Relaxed surfaces of Ag14Te (P4/nmm)

Miller indices refer to the conventional cell with roughly a = 4.1 Å, c = 32.2 Å. A slab's termination, or an adsorbate's site, needn't be the most stable one. Unless it was free, the lattice is the bulk crystal's, which may come from another functional.

A (001) slab (56 Ag and 4 Te atoms), relaxed in r2SCAN+rVV10 with the first 44 atoms held:
60
Lattice="5.824 0 0 0 5.824 0 0 0 46.7022" pbc="T T F"
Ag 0 0 13.34
Ag 2.912 0 13.34
Ag 0 2.912 13.34
Ag 2.912 2.912 13.34
Ag 1.456 1.456 15.345
Ag 4.368 1.456 15.349
Ag 1.456 4.368 15.349
Ag 4.368 4.368 15.345
Ag 0 0 17.357
Ag 2.912 0 17.357
Ag 0 2.912 17.357
Ag 2.912 2.912 17.357
Ag 1.456 1.456 19.359
Ag 4.368 1.456 19.356
Ag 1.456 4.368 19.356
Ag 4.368 4.368 19.359
Ag 0 0 21.366
Ag 2.912 0 21.366
Ag 0 2.912 21.366
Ag 2.912 2.912 21.366
Ag 1.456 1.456 23.371
Ag 4.368 1.456 23.373
Ag 1.456 4.368 23.373
Ag 4.368 4.368 23.371
Ag 0 0 25.373
Ag 2.912 0 25.373
Ag 0 2.912 25.373
Ag 2.912 2.912 25.373
Ag 1.456 1.456 27.374
Ag 4.368 1.456 27.376
Ag 1.456 4.368 27.376
Ag 4.368 4.368 27.374
Ag 0 0 29.381
Ag 2.912 0 29.381
Ag 0 2.912 29.381
Ag 2.912 2.912 29.381
Ag 1.456 1.456 31.39
Ag 4.368 1.456 31.388
Ag 1.456 4.368 31.388
Ag 4.368 4.368 31.39
Ag 0 0 33.389
Ag 2.912 0 33.389
Ag 0 2.912 33.389
Ag 2.912 2.912 33.389
Te 4.368 4.368 7.41
Ag 0.025 0.025 9.228
Ag 2.887 0.025 9.228
Ag 0.025 2.887 9.228
Ag 2.887 2.887 9.228
Te 4.368 1.456 11.31
Te 1.456 4.368 11.31
Ag 1.456 1.456 35.378
Ag 4.368 1.456 35.385
Ag 1.456 4.368 35.385
Ag 4.368 4.368 35.437
Ag 2.949 2.949 37.417
Ag 5.787 2.949 37.417
Ag 2.949 5.787 37.417
Ag 5.787 5.787 37.417
Te 1.456 1.456 39.209

A (117) slab (140 Ag and 10 Te atoms), relaxed in r2SCAN+rVV10 with the first 54 atoms held:
150
Lattice="5.824 0 0 2.912 38.1961 0 0 0 26.7133" pbc="T T F"
Ag 2.912 25.483 11.218
Ag 5.824 25.483 11.218
Ag 4.368 23.008 11.378
Ag 7.28 23.006 11.377
Ag 2.912 20.539 11.541
Ag 5.824 20.539 11.541
Ag 1.456 18.06 11.699
Ag 4.368 18.063 11.701
Ag 2.912 15.587 11.86
Ag 5.824 15.587 11.86
Te 1.456 13.038 11.973
Ag 2.912 10.551 12.125
Ag 5.824 10.551 12.125
Te 1.456 8.063 12.277
Ag 2.912 5.514 12.39
Ag 5.824 5.514 12.39
Ag 4.368 3.039 12.55
Ag 1.456 3.042 12.552
Ag 2.912 0.563 12.709
Ag 5.824 0.563 12.709
Ag 4.368 36.291 12.874
Ag 7.28 36.29 12.873
Ag 2.912 33.815 13.032
Ag 5.824 33.815 13.032
Ag 4.368 31.342 13.194
Ag 7.28 31.34 13.193
Ag 2.912 28.872 13.357
Ag 5.824 28.872 13.357
Ag 4.368 26.402 13.519
Ag 7.28 26.403 13.521
Ag 2.912 23.929 13.681
Ag 5.824 23.929 13.681
Ag 4.368 21.452 13.84
Ag 7.28 21.454 13.841
Ag 2.912 18.985 14.004
Ag 5.824 18.985 14.004
Ag 1.456 16.509 14.163
Ag 4.368 16.506 14.161
Ag 2.912 14.033 14.323
Ag 5.824 14.033 14.323
Te 4.368 11.484 14.436
Ag 2.912 8.997 14.588
Ag 5.824 8.997 14.588
Te 4.368 6.509 14.74
Ag 2.912 3.96 14.853
Ag 5.824 3.96 14.853
Ag 1.456 1.485 15.013
Ag 4.368 1.488 15.015
Ag 2.912 37.205 15.172
Ag 5.824 37.205 15.172
Ag 4.368 34.736 15.335
Ag 7.28 34.737 15.336
Ag 2.912 32.261 15.495
Ag 5.824 32.261 15.495
Te 1.459 10.906 7.11
Ag 2.919 8.485 7.462
Ag 5.821 8.487 7.457
Ag 1.457 6.04 7.688
Ag 4.369 6.07 7.67
Ag 2.915 3.584 7.829
Ag 5.822 3.584 7.829
Ag 1.456 1.123 7.986
Ag 4.368 1.124 7.976
Ag 2.912 36.855 8.142
Ag 5.824 36.855 8.143
Ag 4.368 34.397 8.308
Ag 7.279 34.396 8.305
Ag 2.912 31.936 8.463
Ag 5.824 31.936 8.464
Ag 4.369 29.475 8.623
Ag 7.279 29.477 8.621
Ag 2.912 27.02 8.773
Ag 5.824 27.019 8.773
Ag 4.369 24.561 8.931
Ag 7.279 24.564 8.928
Ag 2.909 22.111 9.087
Ag 5.827 22.11 9.087
Ag 5.847 12.431 9.206
Ag 4.369 19.676 9.249
Ag 2.838 12.43 9.319
Te 4.37 14.887 9.321
Ag 7.28 19.659 9.253
Ag 2.874 17.248 9.381
Ag 5.866 17.246 9.381
Ag 1.457 9.695 9.728
Te 4.37 10.027 9.797
Ag 2.945 7.07 9.94
Ag 5.792 7.071 9.937
Ag 1.457 4.563 10.122
Ag 4.368 4.577 10.114
Ag 2.916 2.081 10.268
Ag 5.821 2.081 10.269
Ag 4.368 37.814 10.432
Ag 7.28 37.809 10.427
Ag 2.912 35.343 10.595
Ag 5.823 35.343 10.594
Ag 4.368 32.875 10.753
Ag 7.279 32.874 10.752
Ag 2.912 30.405 10.912
Ag 5.824 30.406 10.912
Ag 4.369 27.942 11.072
Ag 7.279 27.939 11.071
Ag 4.367 29.801 15.641
Ag 7.281 29.804 15.642
Ag 2.912 27.338 15.801
Ag 5.824 27.338 15.801
Ag 4.368 24.868 15.96
Ag 7.281 24.87 15.961
Ag 2.913 22.4 16.12
Ag 5.824 22.4 16.118
Ag 4.368 19.93 16.281
Ag 7.28 19.935 16.286
Ag 2.908 17.467 16.445
Ag 5.827 17.467 16.445
Ag 1.456 14.971 16.599
Ag 4.367 14.984 16.591
Ag 2.879 12.477 16.774
Ag 5.856 12.476 16.776
Te 1.454 9.521 16.916
Ag 4.367 9.852 16.985
Ag 2.95 2.3 17.333
Ag 5.782 2.301 17.332
Te 1.454 4.661 17.393
Ag 2.986 7.117 17.395
Ag 5.801 7.117 17.508
Ag 4.367 38.068 17.464
Ag 7.28 38.084 17.46
Ag 2.909 35.634 17.627
Ag 5.827 35.633 17.627
Ag 4.367 33.183 17.783
Ag 7.281 33.18 17.786
Ag 2.912 30.724 17.94
Ag 5.824 30.724 17.94
Ag 4.367 28.268 18.09
Ag 7.281 28.266 18.092
Ag 2.912 25.807 18.25
Ag 5.824 25.808 18.251
Ag 4.368 23.346 18.406
Ag 7.281 23.348 18.409
Ag 2.912 20.889 18.571
Ag 5.824 20.889 18.571
Ag 1.456 18.423 18.737
Ag 4.368 18.424 18.727
Ag 2.909 15.964 18.885
Ag 5.826 15.964 18.885
Ag 1.455 13.477 19.043
Ag 4.367 13.508 19.026
Ag 2.905 11.063 19.251
Ag 5.827 11.06 19.256
Te 4.365 8.642 19.603

A (101) slab (84 Ag and 6 Te atoms), relaxed in r2SCAN+rVV10 with the first 36 atoms held:
90
Lattice="4.1182 0 0 0 32.5636 0 0 0 27.6564" pbc="T T F"
Ag 0 5.185 11.525
Ag 2.059 21.574 11.539
Ag 2.059 7.17 11.778
Ag 0 23.57 11.793
Ag 0 9.167 12.033
Ag 2.059 25.555 12.046
Ag 2.059 11.155 12.286
Ag 0 27.547 12.3
Ag 2.059 29.536 12.554
Ag 2.059 15.24 12.807
Ag 0 31.522 12.807
Ag 2.059 0.942 13.06
Te 0 17.246 13.063
Ag 0 2.933 13.314
Ag 2.059 19.325 13.328
Ag 2.059 4.927 13.568
Ag 0 21.317 13.582
Ag 0 6.91 13.821
Ag 2.059 23.31 13.836
Ag 2.059 8.903 14.075
Ag 0 25.293 14.089
Ag 0 10.895 14.329
Ag 2.059 27.287 14.343
Te 2.059 12.974 14.594
Ag 0 29.278 14.597
Ag 0 14.98 14.849
Ag 2.059 31.262 14.849
Ag 0 0.684 15.103
Ag 2.059 2.673 15.356
Ag 0 19.065 15.37
Ag 0 4.664 15.61
Ag 2.059 21.053 15.624
Ag 2.059 6.65 15.863
Ag 0 23.05 15.878
Ag 0 8.646 16.118
Ag 2.059 25.035 16.131
Ag 0 20.328 7.27
Ag 2.059 22.223 7.503
Ag 0 24.153 7.742
Ag 2.059 26.105 8.001
Ag 0 28.086 8.259
Ag 2.059 30.063 8.514
Te 0 17.779 8.698
Ag 0 32.05 8.769
Ag 2.059 1.468 9.027
Ag 2.059 19.862 9.179
Ag 0 3.46 9.278
Ag 2.059 5.446 9.528
Ag 0 21.906 9.522
Ag 0 7.44 9.783
Ag 2.059 23.871 9.777
Ag 0 25.836 10.01
Ag 2.059 9.413 10.057
Te 2.059 13.495 10.275
Ag 2.059 27.817 10.268
Ag 0 11.46 10.388
Ag 0 29.804 10.519
Ag 0 15.408 10.603
Ag 2.059 17.483 10.777
Ag 2.059 31.785 10.771
Ag 0 1.209 11.024
Ag 0 19.606 11.199
Ag 2.059 3.196 11.282
Ag 0 27.024 16.374
Ag 2.059 10.614 16.458
Ag 2.059 29.011 16.632
Ag 0 12.737 16.879
Ag 0 30.999 16.885
Ag 2.059 0.416 17.138
Ag 2.059 14.812 17.054
Ag 2.059 18.76 17.268
Ag 0 2.403 17.388
Te 0 16.725 17.381
Ag 2.059 4.384 17.647
Ag 0 20.807 17.599
Ag 0 6.349 17.88
Ag 2.059 22.78 17.874
Ag 2.059 8.314 18.134
Ag 0 24.774 18.129
Ag 2.059 26.76 18.378
Ag 0 10.358 18.477
Ag 0 28.752 18.63
Ag 2.059 30.733 18.888
Te 2.059 12.441 18.958
Ag 0 0.157 19.143
Ag 2.059 2.134 19.397
Ag 0 4.115 19.656
Ag 2.059 6.067 19.914
Ag 0 7.997 20.153
Ag 2.059 9.892 20.387

A (118) slab (140 Ag and 10 Te atoms), relaxed in r2SCAN+rVV10 with the first 30 atoms held:
150
Lattice="5.824 0 0 0 39.8263 0 0 0 23.9414" pbc="T T F"
Ag 0 1.392 11.936
Ag 2.912 1.392 11.936
Ag 1.456 3.872 11.93
Ag 4.368 3.875 11.932
Ag 0 6.353 11.924
Ag 2.912 6.353 11.924
Ag 1.456 38.743 11.946
Ag 4.368 38.745 11.947
Te 4.368 8.904 11.969
Ag 0 11.396 11.971
Ag 2.912 11.396 11.971
Te 4.368 13.888 11.973
Ag 0 16.44 12.018
Ag 2.912 16.44 12.018
Ag 1.456 18.92 12.011
Ag 4.368 18.917 12.009
Ag 0 21.401 12.006
Ag 2.912 21.401 12.006
Ag 1.456 23.876 11.995
Ag 4.368 23.874 11.994
Ag 0 26.356 11.989
Ag 2.912 26.356 11.989
Ag 1.456 28.836 11.982
Ag 4.368 28.834 11.98
Ag 0 31.31 11.971
Ag 2.912 31.31 11.971
Ag 1.456 33.783 11.96
Ag 4.368 33.785 11.961
Ag 0 36.263 11.953
Ag 2.912 36.263 11.953
Te 4.368 12.696 6.909
Te 4.368 17.65 6.941
Ag 1.456 2.296 7.253
Ag 4.368 2.303 7.259
Ag 0.003 4.788 7.259
Ag 2.909 4.788 7.259
Ag 1.456 7.307 7.301
Ag 4.368 7.298 7.285
Ag 2.995 9.799 7.348
Ag 5.741 9.799 7.348
Ag 0.042 19.965 7.302
Ag 2.87 19.965 7.302
Ag 1.456 22.372 7.341
Ag 4.368 22.387 7.328
Ag 0.003 24.823 7.314
Ag 2.909 24.823 7.314
Ag 1.456 27.28 7.302
Ag 4.368 27.277 7.304
Ag 2.913 29.74 7.292
Ag 5.823 29.74 7.292
Ag 1.456 32.209 7.285
Ag 4.368 32.208 7.286
Ag 0 34.682 7.277
Ag 2.912 34.682 7.277
Ag 1.456 37.16 7.273
Ag 4.368 37.157 7.274
Ag 2.914 39.637 7.262
Ag 5.822 39.637 7.262
Ag 2.962 15.085 7.365
Ag 5.774 15.085 7.365
Ag 2.971 13.058 9.423
Ag 5.765 13.058 9.423
Ag 1.456 0.606 9.596
Ag 4.368 0.609 9.601
Ag 0.001 3.082 9.595
Ag 2.911 3.082 9.595
Ag 1.456 5.582 9.593
Ag 4.368 5.574 9.592
Ag 0.014 8.084 9.632
Ag 2.898 8.084 9.632
Te 1.456 10.693 9.591
Te 1.456 15.633 9.637
Ag 2.949 18.089 9.572
Ag 5.787 18.089 9.572
Ag 0.003 28.042 9.646
Ag 2.909 28.042 9.646
Ag 1.456 30.518 9.635
Ag 4.368 30.516 9.635
Ag 2.913 32.995 9.624
Ag 5.823 32.995 9.624
Ag 1.456 35.473 9.617
Ag 4.368 35.477 9.617
Ag 0 37.954 9.612
Ag 2.912 37.954 9.612
Ag 1.456 20.583 9.679
Ag 4.368 20.588 9.689
Ag 2.918 23.085 9.671
Ag 5.818 23.085 9.671
Ag 1.456 25.56 9.656
Ag 4.368 25.574 9.655
Ag 1.456 2.21 14.262
Ag 4.368 2.205 14.252
Te 1.456 7.16 14.304
Ag 0.014 14.709 14.309
Ag 2.898 14.709 14.309
Ag 1.456 17.211 14.348
Ag 4.368 17.219 14.35
Ag 0.001 19.711 14.346
Ag 2.911 19.711 14.346
Ag 1.456 22.187 14.345
Ag 4.368 22.183 14.341
Ag 0 24.665 14.329
Ag 2.912 24.665 14.329
Ag 1.456 27.146 14.324
Ag 4.368 27.142 14.324
Ag 2.913 29.624 14.317
Ag 5.823 29.624 14.317
Ag 1.456 32.101 14.307
Ag 4.368 32.103 14.306
Ag 0.003 34.577 14.295
Ag 2.909 34.577 14.295
Ag 4.368 37.045 14.286
Ag 1.456 37.059 14.285
Ag 2.918 39.534 14.27
Ag 5.818 39.534 14.27
Ag 2.949 4.704 14.369
Ag 5.787 4.704 14.369
Te 1.456 12.1 14.35
Ag 2.971 9.735 14.518
Ag 5.765 9.735 14.518
Ag 1.456 0.42 16.601
Ag 4.368 0.405 16.613
Ag 0.042 2.828 16.639
Ag 2.87 2.828 16.639
Ag 2.962 7.708 16.577
Ag 5.774 7.708 16.577
Ag 2.995 12.994 16.593
Ag 5.741 12.994 16.593
Ag 1.456 15.486 16.64
Ag 2.913 32.879 16.649
Ag 5.823 32.879 16.649
Ag 1.456 35.339 16.64
Ag 4.368 35.342 16.637
Ag 0.003 37.796 16.627
Ag 2.909 37.796 16.627
Ag 4.368 15.495 16.656
Ag 0.003 18.005 16.682
Ag 2.909 18.005 16.682
Ag 1.456 20.497 16.688
Ag 4.368 20.49 16.683
Ag 2.914 22.983 16.68
Ag 5.822 22.983 16.68
Ag 1.456 25.459 16.668
Ag 4.368 25.462 16.667
Ag 0 27.937 16.664
Ag 2.912 27.937 16.664
Ag 1.456 30.411 16.657
Ag 4.368 30.412 16.655
Te 4.368 5.143 17
Te 4.368 10.097 17.032

A (113) slab (112 Ag and 8 Te atoms), relaxed in r2SCAN+rVV10 with the first 42 atoms held:
120
Lattice="5.824 0 0 2.912 33.4626 0 0 0 25.6441" pbc="T T F"
Te 1.456 11.738 10.889
Ag 2.912 18.046 11.086
Ag 5.824 18.046 11.086
Ag 4.368 24.235 11.252
Ag 7.28 24.233 11.251
Ag 2.912 30.422 11.417
Ag 5.824 30.422 11.417
Ag 1.456 3.145 11.581
Ag 4.368 3.148 11.582
Ag 2.912 9.335 11.747
Ag 5.824 9.335 11.747
Te 4.368 15.643 11.944
Ag 2.912 21.924 12.135
Ag 5.824 21.924 12.135
Ag 4.368 28.109 12.299
Ag 7.28 28.111 12.3
Ag 2.912 0.827 12.463
Ag 5.824 0.827 12.463
Ag 1.456 7.02 12.629
Ag 4.368 7.016 12.628
Ag 2.912 13.31 12.822
Ag 5.824 13.31 12.822
Ag 4.368 19.604 13.016
Ag 7.28 19.601 13.015
Ag 2.912 25.793 13.181
Ag 5.824 25.793 13.181
Ag 4.368 31.972 13.344
Ag 7.28 31.974 13.345
Ag 2.912 4.697 13.509
Ag 5.824 4.697 13.509
Te 4.368 10.978 13.7
Ag 2.912 17.286 13.897
Ag 5.824 17.286 13.897
Ag 4.368 23.473 14.062
Ag 7.28 23.475 14.063
Ag 2.912 29.662 14.228
Ag 5.824 29.662 14.228
Ag 1.456 2.387 14.393
Ag 4.368 2.385 14.392
Ag 2.912 8.575 14.558
Ag 5.824 8.575 14.558
Te 1.456 14.882 14.756
Ag 7.28 21.116 7.546
Ag 4.368 21.097 7.561
Ag 2.911 27.298 7.687
Ag 5.824 27.298 7.687
Ag 1.457 0.021 7.85
Ag 4.368 0.016 7.854
Te 4.371 12.32 7.89
Ag 2.914 6.231 8.019
Ag 5.823 6.231 8.02
Ag 2.951 18.807 8.296
Ag 5.787 18.807 8.297
Ag 4.368 24.982 8.426
Ag 7.28 24.99 8.426
Ag 2.913 31.169 8.597
Ag 5.823 31.169 8.597
Ag 1.456 3.906 8.758
Ag 4.369 3.909 8.75
Ag 2.927 10.003 8.783
Ag 5.81 10.001 8.783
Te 1.458 16.52 8.961
Ag 2.909 22.738 9.308
Ag 5.827 22.738 9.308
Ag 4.368 28.908 9.472
Ag 7.28 28.911 9.469
Ag 2.915 1.639 9.629
Ag 5.822 1.638 9.629
Ag 2.924 14.115 9.68
Ag 5.811 14.117 9.7
Ag 1.457 7.833 9.799
Ag 4.368 7.797 9.828
Ag 4.368 20.372 10.252
Ag 7.28 20.387 10.259
Ag 2.913 26.558 10.397
Ag 5.823 26.557 10.398
Ag 4.368 32.748 10.562
Ag 7.28 32.738 10.561
Ag 2.907 5.453 10.728
Ag 5.829 5.452 10.728
Ag 4.368 11.73 10.727
Ag 4.368 14.891 14.917
Ag 2.907 21.168 14.916
Ag 5.829 21.168 14.916
Ag 4.368 27.345 15.083
Ag 7.28 27.335 15.082
Ag 2.913 0.063 15.246
Ag 5.823 0.063 15.247
Ag 1.456 6.234 15.385
Ag 4.368 6.249 15.392
Ag 4.368 18.824 15.816
Ag 7.279 18.787 15.845
Ag 2.925 12.503 15.944
Ag 5.812 12.506 15.964
Ag 2.914 24.982 16.015
Ag 5.821 24.982 16.015
Ag 4.368 31.172 16.175
Ag 7.28 31.175 16.173
Ag 2.909 3.883 16.336
Ag 5.827 3.883 16.336
Te 1.454 10.101 16.683
Ag 2.926 16.62 16.861
Ag 5.809 16.617 16.861
Ag 4.367 22.711 16.894
Ag 7.28 22.715 16.886
Ag 2.911 28.914 17.047
Ag 5.825 28.914 17.047
Ag 1.456 1.63 17.218
Ag 4.368 1.638 17.218
Ag 2.949 7.814 17.347
Ag 5.785 7.814 17.348
Ag 2.913 20.389 17.624
Ag 5.822 20.39 17.625
Te 4.365 14.3 17.754
Ag 4.368 26.604 17.79
Ag 7.279 26.6 17.794
Ag 2.913 32.785 17.957
Ag 5.824 32.786 17.957
Ag 1.456 5.504 18.098
Ag 4.368 5.523 18.083

A (117) slab (140 Ag and 10 Te atoms), relaxed in r2SCAN+rVV10 with the first 57 atoms held:
150
Lattice="5.824 0 0 2.912 38.1961 0 0 0 26.5505" pbc="T T F"
Ag 2.912 0.852 10.996
Ag 5.824 0.852 10.996
Ag 4.368 36.573 11.156
Ag 7.28 36.576 11.158
Ag 2.912 34.097 11.315
Ag 5.824 34.097 11.315
Ag 4.368 31.627 11.478
Ag 7.28 31.629 11.48
Ag 2.912 29.152 11.638
Ag 5.824 29.152 11.638
Ag 4.368 26.678 11.799
Ag 7.28 26.68 11.8
Ag 2.912 24.21 11.963
Ag 5.824 24.21 11.963
Ag 4.368 21.741 12.126
Ag 7.28 21.739 12.125
Ag 2.912 19.267 12.287
Ag 5.824 19.267 12.287
Ag 1.456 16.79 12.445
Ag 4.368 16.792 12.447
Ag 2.912 14.323 12.61
Ag 5.824 14.323 12.61
Ag 1.456 11.844 12.767
Ag 4.368 11.847 12.769
Ag 2.912 9.371 12.929
Ag 5.824 9.371 12.929
Te 1.456 6.822 13.042
Ag 2.912 4.335 13.194
Ag 5.824 4.335 13.194
Te 1.456 1.847 13.346
Ag 2.912 37.494 13.459
Ag 5.824 37.494 13.459
Ag 4.368 35.022 13.62
Ag 7.28 35.019 13.618
Ag 2.912 32.543 13.778
Ag 5.824 32.543 13.778
Ag 4.368 30.075 13.942
Ag 7.28 30.073 13.941
Ag 2.912 27.598 14.101
Ag 5.824 27.598 14.101
Ag 4.368 25.126 14.262
Ag 7.28 25.124 14.261
Ag 2.912 22.656 14.425
Ag 5.824 22.656 14.425
Ag 4.368 20.185 14.588
Ag 7.28 20.187 14.589
Ag 2.912 17.713 14.749
Ag 5.824 17.713 14.749
Ag 1.456 15.238 14.909
Ag 4.368 15.236 14.908
Ag 2.912 12.768 15.073
Ag 5.824 12.768 15.073
Ag 1.456 10.293 15.232
Ag 4.368 10.29 15.23
Ag 2.912 7.817 15.392
Ag 5.824 7.817 15.392
Te 4.368 5.268 15.504
Ag 4.369 24.747 7.327
Ag 7.28 24.742 7.331
Ag 2.912 22.304 7.411
Ag 5.824 22.304 7.412
Ag 4.368 19.857 7.565
Ag 7.28 19.856 7.566
Ag 2.915 17.41 7.723
Ag 5.821 17.41 7.724
Te 1.449 10.229 7.802
Ag 1.456 14.981 7.887
Ag 4.367 14.966 7.901
Ag 2.954 12.559 8.008
Ag 5.779 12.562 8.008
Te 1.455 5.283 8.067
Ag 2.861 7.703 8.379
Ag 5.87 7.7 8.377
Ag 2.83 2.476 8.654
Ag 5.906 2.476 8.655
Ag 4.368 38.158 8.705
Ag 7.28 38.167 8.726
Ag 2.909 35.662 8.868
Ag 5.827 35.663 8.868
Ag 4.367 33.192 9.031
Ag 7.281 33.184 9.027
Ag 2.914 30.718 9.187
Ag 5.822 30.719 9.186
Ag 4.368 28.265 9.329
Ag 7.28 28.269 9.323
Ag 2.911 25.828 9.485
Ag 5.826 25.828 9.485
Ag 4.368 23.298 9.709
Ag 7.28 23.288 9.711
Ag 2.917 20.804 9.848
Ag 5.82 20.804 9.848
Ag 1.456 18.333 10.013
Ag 4.368 18.314 10.013
Ag 2.906 15.846 10.179
Ag 5.831 15.845 10.179
Ag 4.367 13.348 10.34
Ag 1.456 13.35 10.348
Ag 2.877 10.844 10.393
Ag 5.858 10.845 10.394
Ag 2.853 5.808 10.562
Ag 5.884 5.809 10.563
Te 4.367 8.387 10.613
Te 4.368 3.453 10.872
Te 4.369 0.309 15.764
Ag 2.854 2.897 15.825
Ag 5.879 2.897 15.826
Ag 4.368 33.522 16.039
Ag 7.281 33.525 16.046
Ag 2.944 36.032 15.994
Ag 5.793 36.032 15.993
Ag 2.918 31.025 16.21
Ag 5.818 31.025 16.209
Ag 4.368 28.536 16.376
Ag 7.279 28.554 16.376
Ag 2.907 26.072 16.537
Ag 5.829 26.072 16.537
Ag 4.368 23.598 16.703
Ag 7.279 23.589 16.702
Ag 2.913 21.104 16.841
Ag 5.822 21.103 16.841
Ag 1.455 18.562 17.065
Ag 4.368 18.559 17.067
Ag 2.909 16.126 17.224
Ag 5.827 16.126 17.224
Ag 1.456 13.661 17.36
Ag 4.368 13.669 17.366
Ag 2.915 11.193 17.52
Ag 5.821 11.193 17.52
Ag 2.83 6.19 17.742
Ag 5.906 6.189 17.743
Ag 1.456 8.704 17.685
Ag 4.368 8.694 17.668
Ag 2.865 0.982 17.995
Ag 5.878 0.978 17.994
Te 1.458 3.401 18.322
Ag 2.869 34.311 18.377
Ag 5.868 34.308 18.378
Ag 4.367 31.888 18.499
Ag 7.281 31.903 18.488
Te 4.374 36.645 18.579
Ag 2.909 29.456 18.664
Ag 5.827 29.456 18.663
Ag 4.368 27.005 18.825
Ag 7.28 27.005 18.829
Ag 2.913 24.552 18.984
Ag 5.823 24.553 18.984
Ag 4.368 22.098 19.138
Ag 7.279 22.097 19.14
Ag 2.912 19.656 19.217
Ag 5.824 19.655 19.218

A (116) slab (112 Ag and 8 Te atoms), relaxed in r2SCAN+rVV10 with the first 48 atoms held:
120
Lattice="5.824 0 0 0 36.7247 0 0 0 24.5887" pbc="T T F"
Ag 0 13.672 10.412
Ag 2.912 13.672 10.412
Ag 0 31.937 10.359
Ag 2.912 31.937 10.359
Te 1.456 11.136 10.695
Ag 1.456 29.479 10.685
Ag 4.368 29.481 10.686
Ag 0 8.665 11.014
Ag 2.912 8.665 11.014
Ag 0 27.027 11.014
Ag 2.912 27.027 11.014
Te 1.456 6.193 11.332
Ag 1.456 24.575 11.343
Ag 4.368 24.573 11.342
Ag 0 3.657 11.616
Ag 2.912 3.657 11.616
Ag 0 22.117 11.669
Ag 2.912 22.117 11.669
Ag 1.456 1.201 11.943
Ag 4.368 1.198 11.941
Ag 1.456 19.658 11.994
Ag 4.368 19.656 11.993
Ag 0 17.205 12.323
Ag 2.912 17.205 12.323
Ag 0 35.463 12.266
Ag 2.912 35.463 12.266
Ag 1.456 14.746 12.648
Ag 4.368 14.743 12.646
Ag 1.456 33.012 12.596
Ag 4.368 33.01 12.595
Ag 0 30.551 12.92
Ag 2.912 30.551 12.92
Ag 0 12.287 12.973
Ag 2.912 12.287 12.973
Ag 1.456 28.095 13.247
Ag 4.368 28.093 13.246
Te 4.368 9.751 13.256
Ag 0 7.279 13.575
Ag 2.912 7.279 13.575
Ag 0 25.641 13.575
Ag 2.912 25.641 13.575
Te 4.368 4.808 13.894
Ag 1.456 23.188 13.903
Ag 4.368 23.189 13.904
Ag 0 2.272 14.177
Ag 2.912 2.272 14.177
Ag 0 20.732 14.23
Ag 2.912 20.732 14.23
Ag 0.003 19.946 7.326
Ag 2.909 19.946 7.326
Ag 1.456 17.532 7.571
Ag 4.368 17.542 7.568
Ag 1.456 35.696 7.614
Ag 4.368 35.695 7.604
Ag 0.003 33.263 7.842
Ag 2.909 33.263 7.842
Te 4.368 12.803 7.934
Ag 0.039 15.146 7.868
Ag 2.873 15.146 7.868
Ag 1.456 30.826 8.14
Ag 4.368 30.828 8.138
Ag 2.963 10.254 8.539
Ag 5.773 10.254 8.539
Ag 0 28.392 8.457
Ag 2.912 28.392 8.457
Te 4.368 7.84 8.563
Ag 1.456 25.96 8.793
Ag 4.368 25.957 8.789
Ag 0.002 23.53 9.091
Ag 2.91 23.53 9.091
Ag 2.988 5.143 9.163
Ag 5.748 5.143 9.163
Ag 1.456 2.672 9.36
Ag 4.368 2.662 9.357
Ag 1.456 21.114 9.426
Ag 4.368 21.126 9.421
Ag 0 0.226 9.679
Ag 2.912 0.226 9.679
Ag 2.917 18.614 9.805
Ag 5.819 18.614 9.805
Ag 1.456 16.146 10.116
Ag 4.368 16.142 10.128
Ag 1.456 34.419 10.079
Ag 4.368 34.422 10.073
Ag 1.456 18.246 14.516
Ag 4.368 18.25 14.51
Ag 1.456 36.527 14.46
Ag 4.368 36.522 14.473
Ag 0.005 34.054 14.783
Ag 2.907 34.054 14.783
Ag 0 15.717 14.91
Ag 2.912 15.717 14.91
Ag 1.456 13.282 15.232
Ag 4.368 13.271 15.228
Ag 1.456 31.542 15.167
Ag 4.368 31.554 15.162
Ag 0.076 10.801 15.426
Ag 2.836 10.801 15.426
Ag 2.914 29.138 15.497
Ag 5.822 29.138 15.497
Ag 1.456 26.711 15.799
Ag 4.368 26.708 15.796
Ag 0.051 5.69 16.049
Ag 2.861 5.69 16.049
Te 1.456 8.104 16.026
Ag 0 24.276 16.131
Ag 2.912 24.276 16.131
Ag 4.368 21.842 16.448
Ag 1.456 21.84 16.451
Ag 2.951 0.798 16.72
Ag 5.785 0.798 16.72
Te 1.456 3.141 16.655
Ag 2.915 19.405 16.747
Ag 5.821 19.405 16.747
Ag 1.456 16.973 16.985
Ag 4.368 16.972 16.975
Ag 1.456 35.126 17.021
Ag 4.368 35.136 17.018
Ag 2.915 32.722 17.262
Ag 5.821 32.722 17.262
